Relaxed structures: Fm-3m LiI(100) on P-62m CaAgAs(10-10)

5 cells of LiI(100) on 3 of CaAgAs(10-10), with [011] along [0001]; the film is strained by +2.1% and +1.0% in the plane and −0.8% along its normal. The learned potential PET-MAD placed the film on the substrate, for up to three pairs of terminations. DFT then relaxed up to 6 Å on each side of the interface, with the rest of the substrate held and the rest of the film rigid, and the same atoms of each slab alone.

The interface (36 Ag, 36 As, 36 Ca, 35 I and 35 Li atoms), relaxed in r2SCAN+rVV10:
178
Lattice="4.2642 0 0 0 21.5411 0 0 0 57.6" pbc="T T F"
As 0.001 0.005 7.154
Ca 4.263 2.899 7.242
As 0.001 7.186 7.154
Ca 4.263 10.079 7.242
As 0.001 14.366 7.154
Ca 4.263 17.259 7.242
Ag 2.132 5.588 7.41
Ag 2.132 12.768 7.41
Ag 2.132 19.948 7.41
Ag 2.127 0.902 8.703
Ag 2.127 8.082 8.703
Ag 2.127 15.263 8.703
As 2.132 3.571 9.156
As 2.132 10.751 9.156
As 2.132 17.932 9.156
Ca 4.263 5.732 9.755
Ca 4.263 12.912 9.755
Ca 4.263 20.093 9.755
Ca 4.263 2.072 10.798
Ca 4.263 9.253 10.798
Ca 4.263 16.433 10.798
As 2.131 7.178 11.32
As 2.131 14.358 11.32
As 2.131 21.539 11.32
Ag 2.132 4.486 11.807
Ag 2.132 11.667 11.807
Ag 2.132 18.847 11.807
Ag 2.132 1.798 13.359
As 0 3.59 13.359
Ca 0 6.562 13.359
Ag 2.132 8.979 13.359
As 0 10.771 13.359
Ca 0 13.742 13.359
Ag 2.132 16.159 13.359
As 0 17.951 13.359
Ca 0 20.922 13.359
Ag 2.132 4.486 14.911
Ag 2.132 11.667 14.911
Ag 2.132 18.847 14.911
As 2.132 0 15.432
As 2.132 7.18 15.432
As 2.132 14.361 15.432
Ca 0 2.104 15.933
Ca 0 9.285 15.933
Ca 0 16.465 15.933
Ca 0 5.695 17.004
Ca 0 12.875 17.004
Ca 0 20.055 17.004
As 2.132 3.59 17.505
As 2.132 10.771 17.505
As 2.132 17.951 17.505
Ag 2.132 0.896 18.026
Ag 2.132 8.076 18.026
Ag 2.132 15.257 18.026
As 0 0 19.578
Ca 0 2.971 19.578
Ag 2.132 5.388 19.578
As 0 7.18 19.578
Ca 0 10.152 19.578
Ag 2.132 12.569 19.578
As 0 14.361 19.578
Ca 0 17.332 19.578
Ag 2.132 19.749 19.578
Ag 2.132 0.896 21.129
Ag 2.132 8.076 21.129
Ag 2.132 15.257 21.129
As 2.132 3.59 21.65
As 2.132 10.771 21.65
As 2.132 17.951 21.65
Ca 0 5.695 22.151
Ca 0 12.875 22.151
Ca 0 20.055 22.151
Ca 0 2.104 23.223
Ca 0 9.285 23.223
Ca 0 16.465 23.223
As 2.132 0 23.723
As 2.132 7.18 23.723
As 2.132 14.361 23.723
Ag 2.132 4.486 24.244
Ag 2.132 11.667 24.244
Ag 2.132 18.847 24.244
As 0 3.6 25.746
As 0.001 10.785 25.737
As 0.003 17.952 25.747
Ag 2.133 1.81 25.773
Ca 0 6.556 25.786
Ag 2.132 8.98 25.765
Ca 0 13.742 25.841
Ag 2.132 16.14 25.801
Ca 0 20.937 25.778
Ag 2.133 4.482 27.307
Ag 2.134 11.693 27.286
Ag 2.139 18.868 27.256
As 2.13 0.016 27.837
As 2.132 7.145 27.841
As 2.131 14.335 27.968
Ca 0.008 2.206 28.33
Ca 0.001 9.35 28.297
Ca 4.258 16.573 28.349
Ca 4.263 5.62 29.433
Ca 4.261 20.005 29.373
Ca 0.002 12.745 29.636
As 2.134 10.785 29.768
As 2.109 18.083 29.805
As 2.13 3.653 29.883
Ag 2.131 8.208 30.248
Ag 2.162 1.073 30.269
Ag 2.123 15.516 30.313
Li 2.128 4.918 32.167
I 0 7.387 32.177
Li 2.168 10.314 32.219
Li 2.871 18.387 32.188
I 4.115 21.201 32.25
I 4.256 15.801 32.532
I 0.03 11.964 33.008
Li 2.114 1.694 33.051
Li 2.162 13.915 33.134
I 4.258 3.482 33.28
I 2.224 18.445 35.321
I 2.16 9.804 35.732
Li 0.032 16.328 35.681
I 2.1 1.077 35.822
Li 4.229 20.686 35.788
I 2.155 5.715 35.864
Li 0.03 7.743 35.886
Li 0.044 11.884 35.868
I 2.143 14.204 35.871
Li 0.046 3.759 35.961
Li 2.149 1.243 38.745
I 0.017 3.397 38.745
Li 2.149 5.551 38.745
I 0.017 7.705 38.745
Li 2.149 9.859 38.745
I 0.017 12.013 38.745
Li 2.149 14.167 38.745
I 0.017 16.321 38.745
Li 2.149 18.475 38.745
I 0.017 20.63 38.745
I 2.149 1.243 41.707
Li 0.017 3.397 41.707
I 2.149 5.551 41.707
Li 0.017 7.705 41.707
I 2.149 9.859 41.707
Li 0.017 12.013 41.707
I 2.149 14.167 41.707
Li 0.017 16.321 41.707
I 2.149 18.475 41.707
Li 0.017 20.63 41.707
Li 2.149 1.243 44.669
I 0.017 3.397 44.669
Li 2.149 5.551 44.669
I 0.017 7.705 44.669
Li 2.149 9.859 44.669
I 0.017 12.013 44.669
Li 2.149 14.167 44.669
I 0.017 16.321 44.669
Li 2.149 18.475 44.669
I 0.017 20.63 44.669
I 2.15 1.24 47.563
I 2.15 5.548 47.563
I 2.15 9.856 47.563
I 2.15 14.165 47.563
I 2.15 18.473 47.563
Li 0.031 3.405 47.686
Li 0.031 7.713 47.686
Li 0.031 12.022 47.686
Li 0.031 16.33 47.686
Li 0.031 20.638 47.686
Li 2.155 1.246 50.346
Li 2.155 5.554 50.346
Li 2.155 9.862 50.346
Li 2.155 14.17 50.346
Li 2.155 18.479 50.346
I 0.023 3.393 50.594
I 0.023 7.702 50.594
I 0.023 12.01 50.594
I 0.023 16.318 50.594
I 0.023 20.626 50.594

The strained slab of Fm-3m LiI(100) alone (35 I and 35 Li atoms), relaxed in r2SCAN+rVV10:
70
Lattice="4.2642 0 0 0 21.5411 0 0 0 32" pbc="T T F"
I 0.015 3.415 7.114
I 0.011 7.721 7.105
I 0.029 12.035 7.105
I 0.002 16.346 7.105
I 0.018 20.645 7.11
Li 2.171 1.309 7.371
Li 2.137 5.62 7.37
Li 2.163 9.933 7.369
Li 2.148 14.242 7.368
Li 2.157 18.543 7.367
Li 0.01 3.431 10.005
Li 0.009 7.738 10.007
Li 0.01 12.046 10.005
Li 0.007 16.358 10.008
Li 0.013 20.662 10.012
I 2.14 1.263 10.148
I 2.14 5.573 10.145
I 2.144 9.879 10.148
I 2.141 14.188 10.145
I 2.141 18.497 10.149
Li 2.14 1.266 13.045
I 0.008 3.421 13.045
Li 2.14 5.575 13.045
I 0.008 7.729 13.045
Li 2.14 9.883 13.045
I 0.008 12.037 13.045
Li 2.14 14.191 13.045
I 0.008 16.345 13.045
Li 2.14 18.499 13.045
I 0.008 20.654 13.045
I 2.14 1.266 16.008
Li 0.008 3.421 16.008
I 2.14 5.575 16.008
Li 0.008 7.729 16.008
I 2.14 9.883 16.008
Li 0.008 12.037 16.008
I 2.14 14.191 16.008
Li 0.008 16.345 16.008
I 2.14 18.499 16.008
Li 0.008 20.654 16.008
Li 2.14 1.266 18.97
I 0.008 3.421 18.97
Li 2.14 5.575 18.97
I 0.008 7.729 18.97
Li 2.14 9.883 18.97
I 0.008 12.037 18.97
Li 2.14 14.191 18.97
I 0.008 16.345 18.97
Li 2.14 18.499 18.97
I 0.008 20.654 18.97
I 2.141 1.264 21.863
I 2.141 5.572 21.863
I 2.141 9.88 21.863
I 2.141 14.189 21.863
I 2.141 18.497 21.863
Li 0.022 3.429 21.986
Li 0.022 7.737 21.986
Li 0.022 12.046 21.986
Li 0.022 16.354 21.986
Li 0.022 20.662 21.986
Li 2.146 1.27 24.646
Li 2.146 5.578 24.646
Li 2.146 9.886 24.646
Li 2.146 14.194 24.646
Li 2.146 18.503 24.646
I 0.014 3.417 24.895
I 0.014 7.726 24.895
I 0.014 12.034 24.895
I 0.014 16.342 24.895
I 0.014 20.65 24.895

The interface (36 Ag, 36 As, 36 Ca, 35 I and 35 Li atoms), relaxed in r2SCAN+rVV10:
178
Lattice="4.2642 0 0 0 21.5411 0 0 0 57.6" pbc="T T F"
Ca 4.262 1.94 6.667
Ca 4.262 9.12 6.667
Ca 4.262 16.301 6.667
As 2.13 0.12 7.056
As 2.13 7.3 7.056
As 2.13 14.481 7.056
Ag 2.128 4.766 7.796
Ag 2.128 11.946 7.796
Ag 2.128 19.126 7.796
As 4.262 3.612 9.085
Ca 4.262 6.623 9.09
As 4.262 10.793 9.085
Ca 4.262 13.804 9.09
As 4.262 17.973 9.085
Ca 4.262 20.984 9.09
Ag 2.131 1.835 9.163
Ag 2.131 9.016 9.163
Ag 2.131 16.196 9.163
Ag 2.132 4.492 10.705
Ag 2.132 11.672 10.705
Ag 2.132 18.852 10.705
As 2.131 0.01 11.226
As 2.131 7.19 11.226
As 2.131 14.371 11.226
Ca 0 2.104 11.693
Ca 0 9.285 11.693
Ca 0 16.465 11.693
Ca 0 5.695 12.765
Ca 0 12.875 12.765
Ca 0 20.055 12.765
As 2.132 3.59 13.265
As 2.132 10.771 13.265
As 2.132 17.951 13.265
Ag 2.132 0.896 13.786
Ag 2.132 8.076 13.786
Ag 2.132 15.257 13.786
As 0 0 15.338
Ca 0 2.971 15.338
Ag 2.132 5.388 15.338
As 0 7.18 15.338
Ca 0 10.152 15.338
Ag 2.132 12.569 15.338
As 0 14.361 15.338
Ca 0 17.332 15.338
Ag 2.132 19.749 15.338
Ag 2.132 0.896 16.89
Ag 2.132 8.076 16.89
Ag 2.132 15.257 16.89
As 2.132 3.59 17.411
As 2.132 10.771 17.411
As 2.132 17.951 17.411
Ca 0 5.695 17.912
Ca 0 12.875 17.912
Ca 0 20.055 17.912
Ca 0 2.104 18.983
Ca 0 9.285 18.983
Ca 0 16.465 18.983
As 2.132 0 19.484
As 2.132 7.18 19.484
As 2.132 14.361 19.484
Ag 2.132 4.486 20.005
Ag 2.132 11.667 20.005
Ag 2.132 18.847 20.005
Ag 2.132 1.798 21.557
As 0 3.59 21.557
Ca 0 6.562 21.557
Ag 2.132 8.979 21.557
As 0 10.771 21.557
Ca 0 13.742 21.557
Ag 2.132 16.159 21.557
As 0 17.951 21.557
Ca 0 20.922 21.557
Ag 2.132 4.486 23.108
Ag 2.132 11.667 23.108
Ag 2.132 18.847 23.108
As 2.132 0 23.629
As 2.132 7.18 23.629
As 2.132 14.361 23.629
Ca 0 2.104 24.13
Ca 0 9.285 24.13
Ca 0 16.465 24.13
Ca 0.001 5.692 25.211
Ca 0.001 12.868 25.202
Ca 0.001 20.045 25.206
As 2.133 3.581 25.68
As 2.133 10.767 25.67
As 2.133 17.945 25.683
Ag 2.133 0.872 26.178
Ag 2.133 8.06 26.206
Ag 2.133 15.242 26.181
Ag 2.134 5.417 27.73
Ag 2.135 12.609 27.695
Ag 2.134 19.775 27.743
Ca 0.002 2.993 27.801
As 0.002 7.172 27.82
Ca 0.003 10.151 27.782
As 0.002 14.366 27.827
Ca 0.002 17.365 27.797
As 0.002 21.508 27.832
Ag 2.134 1.115 29.085
Ag 2.135 15.479 29.103
Ag 2.135 8.259 29.196
As 2.136 10.896 29.735
As 2.134 3.661 29.767
As 2.135 18.04 29.808
Ca 0.003 5.578 30.341
Ca 0.005 12.693 30.294
Ca 0.003 19.891 30.341
Li 2.146 2.63 31.945
Li 2.143 9.68 31.884
Li 2.132 16.976 32.086
I 2.135 6.986 32.195
I 0.014 0.998 32.655
I 0.054 14.694 32.772
I 0.01 10.672 33.397
I 0.004 18.741 33.402
Li 2.147 12.676 33.547
Li 2.137 20.675 33.633
I 2.153 3.919 35.957
I 2.14 8.197 36.247
Li 4.263 10.219 36.228
Li 0.017 1.898 36.282
Li 0.003 6.145 36.298
I 2.155 12.668 36.283
Li 0.019 14.743 36.331
I 2.148 16.802 36.269
Li 0.014 18.805 36.313
I 2.149 21.221 36.266
I 0.015 1.78 39.186
Li 2.147 3.934 39.186
I 0.015 6.088 39.186
Li 2.147 8.242 39.186
I 0.015 10.396 39.186
Li 2.147 12.55 39.186
I 0.015 14.704 39.186
Li 2.147 16.858 39.186
I 0.015 19.013 39.186
Li 2.147 21.167 39.186
Li 0.015 1.78 42.148
I 2.147 3.934 42.148
Li 0.015 6.088 42.148
I 2.147 8.242 42.148
Li 0.015 10.396 42.148
I 2.147 12.55 42.148
Li 0.015 14.704 42.148
I 2.147 16.858 42.148
Li 0.015 19.013 42.148
I 2.147 21.167 42.148
I 0.015 1.78 45.11
Li 2.147 3.934 45.11
I 0.015 6.088 45.11
Li 2.147 8.242 45.11
I 0.015 10.396 45.11
Li 2.147 12.55 45.11
I 0.015 14.704 45.11
Li 2.147 16.858 45.11
I 0.015 19.013 45.11
Li 2.147 21.167 45.11
I 2.148 3.931 48.003
I 2.148 8.239 48.003
I 2.148 12.548 48.003
I 2.148 16.856 48.003
I 2.148 21.164 48.003
Li 0.029 1.788 48.127
Li 0.029 6.097 48.127
Li 0.029 10.405 48.127
Li 0.029 14.713 48.127
Li 0.029 19.021 48.127
Li 2.153 3.937 50.786
Li 2.153 8.245 50.786
Li 2.153 12.553 50.786
Li 2.153 16.862 50.786
Li 2.153 21.17 50.786
I 0.021 1.776 51.035
I 0.021 6.085 51.035
I 0.021 10.393 51.035
I 0.021 14.701 51.035
I 0.021 19.009 51.035

The interface (36 Ag, 36 As, 36 Ca, 35 I and 35 Li atoms), relaxed in r2SCAN+rVV10:
178
Lattice="4.2642 0 0 0 21.5411 0 0 0 57.6" pbc="T T F"
Ag 2.128 1.228 6.97
Ag 2.128 8.409 6.97
Ag 2.128 15.589 6.97
As 2.134 3.754 7.199
As 2.134 10.934 7.199
As 2.134 18.115 7.199
Ca 0.002 5.638 7.566
Ca 0.002 12.818 7.566
Ca 0.002 19.998 7.566
Ca 4.261 2.271 8.796
Ca 4.261 9.451 8.796
Ca 4.261 16.632 8.796
As 2.131 7.157 9.241
As 2.131 14.337 9.241
As 2.131 21.518 9.241
Ag 2.128 4.495 9.794
Ag 2.128 11.676 9.794
Ag 2.128 18.856 9.794
Ag 2.133 1.818 11.32
Ca 4.263 6.577 11.3
Ag 2.133 8.998 11.32
Ca 4.263 13.757 11.3
Ag 2.133 16.179 11.32
Ca 4.263 20.938 11.3
As 4.264 3.614 11.375
As 4.264 10.794 11.375
As 4.264 17.974 11.375
Ag 2.132 4.486 12.85
Ag 2.132 11.667 12.85
Ag 2.132 18.847 12.85
As 2.132 0 13.371
As 2.132 7.18 13.371
As 2.132 14.361 13.371
Ca 0 2.104 13.871
Ca 0 9.285 13.871
Ca 0 16.465 13.871
Ca 0 5.695 14.943
Ca 0 12.875 14.943
Ca 0 20.055 14.943
As 2.132 3.59 15.443
As 2.132 10.771 15.443
As 2.132 17.951 15.443
Ag 2.132 0.896 15.964
Ag 2.132 8.076 15.964
Ag 2.132 15.257 15.964
As 0 0 17.516
Ca 0 2.971 17.516
Ag 2.132 5.388 17.516
As 0 7.18 17.516
Ca 0 10.152 17.516
Ag 2.132 12.569 17.516
As 0 14.361 17.516
Ca 0 17.332 17.516
Ag 2.132 19.749 17.516
Ag 2.132 0.896 19.068
Ag 2.132 8.076 19.068
Ag 2.132 15.257 19.068
As 2.132 3.59 19.589
As 2.132 10.771 19.589
As 2.132 17.951 19.589
Ca 0 5.695 20.089
Ca 0 12.875 20.089
Ca 0 20.055 20.089
Ca 0 2.104 21.161
Ca 0 9.285 21.161
Ca 0 16.465 21.161
As 2.132 0 21.662
As 2.132 7.18 21.662
As 2.132 14.361 21.662
Ag 2.132 4.486 22.183
Ag 2.132 11.667 22.183
Ag 2.132 18.847 22.183
Ag 2.132 1.798 23.735
As 0 3.59 23.735
Ca 0 6.562 23.735
Ag 2.132 8.979 23.735
As 0 10.771 23.735
Ca 0 13.742 23.735
Ag 2.132 16.159 23.735
As 0 17.951 23.735
Ca 0 20.922 23.735
Ag 2.132 4.486 25.286
Ag 2.132 11.667 25.286
Ag 2.132 18.847 25.286
As 2.126 7.184 25.782
As 2.126 14.347 25.78
As 2.13 21.534 25.77
Ca 4.261 2.06 26.283
Ca 4.257 9.275 26.316
Ca 4.248 16.439 26.306
Ca 4.254 5.68 27.301
Ca 4.257 20.069 27.349
Ca 4.255 12.881 27.379
As 2.126 3.516 27.848
As 2.097 17.938 27.896
As 2.125 10.723 27.976
Ag 2.126 0.906 28.374
Ag 2.116 8.059 28.374
Ag 2.101 15.287 28.366
Ag 2.111 5.466 29.568
Ag 2.117 12.787 29.699
Ag 2.142 19.966 29.676
As 0.007 0.064 29.902
Ca 4.255 2.982 29.915
As 4.236 7.094 29.921
As 4.251 14.413 29.865
Ca 4.189 17.328 29.897
Ca 4.258 10.034 29.973
Li 2.06 7.207 31.539
Li 0.238 20.404 32.136
I 2.14 3.907 32.288
Li 0.397 15.003 32.293
I 1.919 17.688 32.322
I 2.169 9.764 32.481
Li 0.196 1.967 33.374
I 2.426 13.506 33.37
I 2.339 0.109 33.476
Li 0.251 11.649 33.452
I 0.163 6.788 35.855
I 0.15 2.606 36.085
Li 2.275 4.63 36.142
Li 2.29 8.827 36.149
I 0.163 10.991 36.113
Li 2.336 13.448 36.175
I 0.202 15.467 36.164
Li 2.311 17.5 36.217
I 0.174 19.544 36.181
Li 2.308 21.479 36.211
I 2.307 0.301 39.066
Li 0.175 2.456 39.066
I 2.307 4.61 39.066
Li 0.175 6.764 39.066
I 2.307 8.918 39.066
Li 0.175 11.072 39.066
I 2.307 13.226 39.066
Li 0.175 15.38 39.066
I 2.307 17.534 39.066
Li 0.175 19.689 39.066
Li 2.307 0.301 42.028
I 0.175 2.456 42.028
Li 2.307 4.61 42.028
I 0.175 6.764 42.028
Li 2.307 8.918 42.028
I 0.175 11.072 42.028
Li 2.307 13.226 42.028
I 0.175 15.38 42.028
Li 2.307 17.534 42.028
I 0.175 19.689 42.028
I 2.307 0.301 44.99
Li 0.175 2.456 44.99
I 2.307 4.61 44.99
Li 0.175 6.764 44.99
I 2.307 8.918 44.99
Li 0.175 11.072 44.99
I 2.307 13.226 44.99
Li 0.175 15.38 44.99
I 2.307 17.534 44.99
Li 0.175 19.689 44.99
I 0.176 2.453 47.884
I 0.176 6.761 47.884
I 0.176 11.069 47.884
I 0.176 15.378 47.884
I 0.176 19.686 47.884
Li 2.322 0.31 48.007
Li 2.322 4.618 48.007
Li 2.322 8.927 48.007
Li 2.322 13.235 48.007
Li 2.322 17.543 48.007
Li 0.181 2.459 50.667
Li 0.181 6.767 50.667
Li 0.181 11.075 50.667
Li 0.181 15.383 50.667
Li 0.181 19.692 50.667
I 2.313 0.298 50.916
I 2.313 4.606 50.916
I 2.313 8.915 50.916
I 2.313 13.223 50.916
I 2.313 17.531 50.916
